Relaxed structures from a DFT study of the gas-phase protolysis TaCl5 + CH3CH(CH3)OH → Ta(CH3CH(CH3)O)Cl4 + HCl

They can include metastable forms and fragments. Learned potentials proposed many of the starting structures.

A free molecule (3 C, 4 Cl, 7 H, 1 O and 1 Ta atoms, singlet), relaxed in ωB97X-D3(BJ):
16
pbc="F F F"
Ta 1.162 1.711 1.032
C -0.385 -1.669 0.426
H 0.483 -1.735 1.099
H -0.513 -2.644 -0.068
H -1.286 -1.458 1.023
C -0.173 -0.587 -0.618
H 0.765 -0.772 -1.168
C -1.334 -0.41 -1.58
H -1.478 -1.335 -2.158
H -2.262 -0.192 -1.029
H -1.138 0.413 -2.282
O 0.033 0.668 0.068
Cl 2.969 0.391 0.332
Cl -0.525 3.101 1.828
Cl 2.089 3.488 -0.087
Cl 1.593 1.03 3.182

The reactants' complex (3 C, 5 Cl, 8 H, 1 O and 1 Ta atoms, singlet), relaxed in ωB97X-D3(BJ):
18
pbc="F F F"
Ta -0.164 -0.609 2.364
Cl 0.193 -1.254 4.498
Cl -2.329 -1.436 2.225
Cl -1.053 1.51 2.807
Cl 0.61 -2.502 1.267
Cl 1.94 0.367 2.086
C -0.421 -0.725 -1.988
H -1.333 -0.191 -2.299
H 0.225 -0.846 -2.871
H -0.702 -1.722 -1.619
C 0.32 0.047 -0.911
H 1.203 -0.514 -0.579
C 0.714 1.46 -1.297
H -0.17 2.052 -1.592
H 1.224 1.964 -0.463
H 1.398 1.433 -2.159
O -0.528 0.103 0.283
H -1.128 0.861 0.25
